Relaxed point defects in Sr2HfO4 (P42/ncm)

Each is one defect in a periodic cell, named by the atoms that it adds and removes. Nearby atoms may have rearranged, and its site needn't be the most stable one. Unless it was free, the lattice is the bulk crystal's, which may come from another functional.

Ho in place of one Hf atom (Hf15HoO64Sr32, charge -1), loosely relaxed in r2SCAN:
112
Lattice="11.6418 0 0 0 11.6418 0 0 0 12.5753" pbc="T T T"
Hf 8.725 0.001 -0.001
O 10.181 1.459 0.009
Hf 11.639 2.915 0.005
O 1.449 4.372 0.003
O 1.458 10.184 0
O 4.363 4.364 0.319
O 10.178 4.365 0.329
O 4.362 10.181 0.32
O 10.179 10.179 0.313
Sr 0.085 0.081 1.845
Sr 5.888 0.079 1.868
Sr 2.835 2.83 1.872
Sr 8.637 2.831 1.864
Sr 0.084 5.896 1.865
Sr 5.904 5.902 1.859
Sr 2.833 8.645 1.865
Sr 8.651 8.653 1.869
O 2.685 0.248 2.045
O 8.447 0.248 2.039
O 6.067 2.658 2.035
O 2.664 6.077 2.036
O 8.476 6.087 2.035
O 0.253 8.451 2.03
O 6.076 8.476 2.038
O 0.253 2.682 2.051
O 11.28 11.267 4.098
O 3.231 3.242 4.203
O 8.908 3.227 4.222
O 5.601 5.606 4.229
O 11.375 5.612 4.233
O 3.199 8.935 4.229
O 5.587 11.379 4.238
O 8.925 8.923 4.262
Sr 5.773 3.004 4.415
Sr 11.536 3.009 4.435
Sr 3.021 5.764 4.415
Sr 8.804 5.776 4.422
Sr 5.782 8.783 4.431
Sr 11.549 8.793 4.415
Sr 3.018 11.517 4.426
Sr 8.811 11.517 4.415
O 1.589 1.463 5.828
O 7.329 1.402 5.971
O 1.526 7.204 5.985
O 7.326 7.197 6.007
Hf 2.92 2.919 6.237
Hf 5.824 0 6.292
Ho 11.639 0.002 6.27
O 4.446 1.528 6.262
O 10.209 1.619 6.258
Hf 8.712 2.933 6.278
O 1.393 4.313 6.251
O 7.183 4.308 6.305
Hf -0.001 5.825 6.289
Hf 5.819 5.82 6.292
O 4.449 7.327 6.283
O 10.25 7.339 6.32
Hf 2.931 8.712 6.288
Hf 8.719 8.72 6.34
O 1.464 10.06 6.304
O 7.199 10.113 6.302
O 4.312 4.44 6.583
O 10.109 4.458 6.583
O 4.327 10.234 6.6
O 10.05 10.185 6.714
Sr 2.808 0.108 8.142
Sr 8.642 0.128 8.148
Sr 0.079 2.833 8.149
Sr 5.869 2.852 8.139
Sr 2.833 5.884 8.15
Sr 0.102 8.654 8.134
Sr 8.614 5.883 8.159
Sr 5.87 8.638 8.159
O 6.076 0.264 8.337
O 2.693 2.693 8.306
O 8.463 2.704 8.342
O 0.267 6.052 8.337
O 2.719 8.439 8.347
O 6.038 6.04 8.354
O 8.415 8.412 8.372
O 0.329 0.351 8.465
O 5.556 3.16 10.528
O 11.39 3.181 10.539
O 3.157 5.55 10.531
O 8.985 5.559 10.533
O 5.563 8.994 10.535
O 11.391 8.972 10.521
O 3.174 11.396 10.528
O 8.962 11.396 10.528
Sr 2.981 2.982 10.695
Sr 8.812 2.992 10.708
Sr 5.73 5.734 10.714
Sr 11.561 5.744 10.701
Sr 2.997 8.815 10.706
Sr 8.808 8.815 10.701
Sr 5.744 11.567 10.697
Sr 11.554 11.564 10.733
O 7.274 1.459 12.248
O 1.459 7.276 12.241
O 7.276 7.278 12.244
O 1.459 1.462 12.264
Hf 2.913 0 12.572
O 4.368 1.452 12.571
Hf 5.817 2.909 12.569
O 7.27 4.369 12.571
Hf 2.908 5.818 12.569
Hf 8.73 5.822 12.572
O 4.366 7.273 12.565
O 10.186 7.273 12.565
Hf 0.001 8.728 12.568
Hf 5.821 8.732 12.572
O 7.271 10.187 12.572

Ho in place of one Hf atom (Hf15HoO64Sr32, charge +1), loosely relaxed in r2SCAN:
112
Lattice="11.6418 0 0 0 11.6418 0 0 0 12.5753" pbc="T T T"
Hf 2.914 0.003 0.001
O 4.363 1.463 0.034
O 1.463 4.36 0.008
Hf 2.913 5.834 0.013
Hf 8.725 5.816 0.001
O 10.177 7.274 0.023
Hf 5.813 8.736 0.005
O 4.369 4.376 0.348
O 10.189 4.362 0.285
O 4.357 10.185 0.334
O 10.21 10.205 0.251
Sr 0.054 0.081 1.84
Sr 5.925 0.085 1.812
Sr 2.826 2.831 1.824
Sr 0.069 5.902 1.828
Sr 5.91 5.911 1.834
Sr 8.661 8.647 1.841
Sr 8.684 2.814 1.865
Sr 2.771 8.714 1.919
O 2.64 0.248 2.037
O 8.48 0.227 1.992
O 0.242 2.674 2.033
O 6.13 2.65 2.031
O 0.215 8.483 2.026
O 8.495 6.04 2.056
O 2.647 6.136 2.053
O 6.065 8.512 2.057
O 11.212 11.315 4.145
O 3.201 3.174 4.177
O 5.574 5.555 4.179
O 11.4 5.652 4.218
O 5.674 11.402 4.207
O 9.059 3.009 4.285
O 8.84 8.953 4.268
Sr 8.704 11.517 4.345
Sr 3.063 0.034 4.385
Sr 5.769 3 4.39
Sr 11.59 3.067 4.384
Sr 2.994 5.706 4.398
Sr 8.802 5.752 4.441
Sr 5.925 8.818 4.44
Sr 11.559 8.776 4.372
O 2.599 9.244 4.371
O 1.516 1.497 5.843
O 7.364 1.392 6.032
O 7.266 7.246 5.985
O 4.365 7.344 6.037
O 1.402 7.355 6.093
Ho 11.554 0.063 6.19
O 4.427 1.518 6.213
Hf 2.91 2.926 6.219
O 1.452 4.39 6.183
O 7.241 4.358 6.183
Hf 5.81 5.82 6.212
Hf 5.844 0.018 6.251
Hf 8.737 2.927 6.339
Hf 11.64 5.858 6.256
O 10.184 7.291 6.327
Hf 2.952 8.714 6.339
Hf 8.72 8.729 6.36
O 7.221 10.156 6.36
O 4.322 4.421 6.532
O 10.146 4.437 6.542
O 4.35 10.22 6.496
O 10.224 1.591 6.812
O 10.085 10.166 6.758
O 1.474 10.289 6.915
Sr 8.52 0.111 8.142
Sr 5.836 2.928 8.147
Sr 0.112 3.181 8.136
Sr 3.202 0.177 8.183
Sr 2.89 5.841 8.17
Sr 8.571 5.84 8.153
Sr 0.031 8.532 8.176
Sr 5.845 8.619 8.164
O 0.927 10.895 8.193
O 5.914 0.271 8.331
O 2.667 2.699 8.293
O 0.269 5.873 8.338
O 5.924 6.035 8.284
O 2.911 8.341 8.345
O 8.296 2.906 8.37
O 8.386 8.383 8.368
O 11.405 3.146 10.504
O 5.515 3.172 10.534
O 3.155 5.553 10.546
O 8.981 5.617 10.528
O 11.361 8.917 10.517
O 5.58 8.988 10.534
O 3.212 11.423 10.543
O 9.052 11.413 10.47
Sr 2.976 3 10.72
Sr 8.803 3.02 10.714
Sr 11.557 5.749 10.744
Sr 5.721 5.752 10.715
Sr 3.007 8.816 10.712
Sr 8.78 8.774 10.708
Sr 11.6 11.462 10.725
Sr 5.747 11.568 10.742
O 1.441 1.436 12.229
O 7.276 1.453 12.211
O 1.45 7.274 12.249
O 7.272 7.279 12.294
Hf 8.739 0.004 12.526
O 7.275 4.367 12.541
O 1.447 10.186 12.529
O 7.283 10.19 12.528
O 10.195 1.452 12.561
Hf 0.001 2.903 12.556
Hf 5.822 2.919 12.57
O 4.37 7.28 12.558
Hf 11.636 8.714 12.562

Ho in place of one Hf atom (Hf15HoO64Sr32, atomic moments summing to 0.9 μB), loosely relaxed in r2SCAN:
112
Lattice="11.6418 0 0 0 11.6418 0 0 0 12.5753" pbc="T T T"
Hf 2.912 0 0.008
O 4.358 1.46 0.016
Hf 5.816 2.912 0.002
Hf 11.639 2.915 0.002
O 1.459 4.358 0.004
O 4.37 4.371 0.326
O 10.187 4.369 0.319
O 4.367 10.189 0.32
O 10.19 10.191 0.301
Sr 0.082 0.088 1.822
Sr 5.906 0.075 1.857
Sr 2.828 2.838 1.87
Sr 8.648 2.832 1.86
Sr 0.08 5.9 1.864
Sr 5.91 5.911 1.858
Sr 2.834 8.64 1.855
Sr 8.655 8.657 1.865
O 8.477 0.239 2.037
O 6.085 2.654 2.039
O 2.651 6.078 2.035
O 8.485 6.082 2.039
O 0.242 8.478 2.039
O 6.087 8.49 2.035
O 2.662 0.241 2.052
O 0.238 2.667 2.05
O 11.244 11.292 4.125
O 8.928 3.181 4.234
O 3.226 3.252 4.203
O 5.594 5.61 4.229
O 11.374 5.608 4.236
O 3.205 8.92 4.222
O 5.624 11.379 4.232
O 8.945 8.97 4.273
Sr 5.777 3.004 4.412
Sr 11.533 3.02 4.432
Sr 3.021 5.773 4.403
Sr 8.802 5.752 4.423
Sr 5.78 8.779 4.425
Sr 11.56 8.752 4.427
Sr 3.05 11.512 4.416
Sr 8.741 11.542 4.422
O 1.579 1.458 5.794
O 7.323 1.405 5.995
O 1.531 7.191 5.986
O 7.326 7.212 5.99
O 4.433 1.517 6.236
Hf 2.918 2.921 6.227
O 1.437 10.041 6.235
Hf 5.82 0.001 6.284
Ho 11.64 0.003 6.281
O 10.211 1.613 6.329
Hf 8.708 2.936 6.294
O 1.383 4.3 6.272
O 7.191 4.316 6.279
Hf -0.001 5.822 6.287
Hf 5.82 5.821 6.288
O 4.444 7.321 6.294
O 10.254 7.344 6.306
Hf 2.931 8.706 6.278
Hf 8.72 8.723 6.344
O 7.208 10.127 6.33
O 4.311 4.432 6.587
O 10.104 4.458 6.587
O 4.321 10.234 6.572
O 10.059 10.189 6.766
Sr 2.895 0.092 8.147
Sr 0.079 2.88 8.139
Sr 5.862 2.859 8.144
Sr 2.834 5.898 8.146
Sr 0.113 8.629 8.142
Sr 8.589 0.132 8.152
Sr 8.615 5.876 8.167
Sr 5.863 8.639 8.157
O 6.014 0.264 8.337
O 2.694 2.663 8.295
O 8.439 2.716 8.35
O 0.261 6.043 8.336
O 6.044 6.035 8.345
O 2.714 8.47 8.338
O 0.394 0.341 8.442
O 8.415 8.4 8.368
O 5.549 3.151 10.533
O 11.399 3.165 10.528
O 3.154 5.557 10.53
O 8.989 5.566 10.533
O 5.557 8.991 10.531
O 11.399 8.975 10.52
O 3.165 11.408 10.533
O 8.975 11.401 10.517
Sr 2.98 2.983 10.704
Sr 8.807 3.001 10.715
Sr 5.729 5.731 10.713
Sr 11.56 5.745 10.709
Sr 2.99 8.815 10.711
Sr 8.811 8.807 10.705
Sr 5.733 11.569 10.714
Sr 11.555 11.552 10.747
O 7.271 7.273 12.246
O 1.449 1.451 12.267
O 7.27 1.452 12.251
O 1.453 7.274 12.251
Hf 8.727 0.001 12.562
O 10.18 1.461 12.572
O 7.276 4.366 12.568
Hf 2.909 5.818 12.572
Hf 8.731 5.824 12.572
O 4.364 7.276 12.572
O 10.181 7.284 12.568
Hf 0 8.727 12.568
Hf 5.823 8.731 12.567
O 1.458 10.183 12.569
O 7.281 10.184 12.559
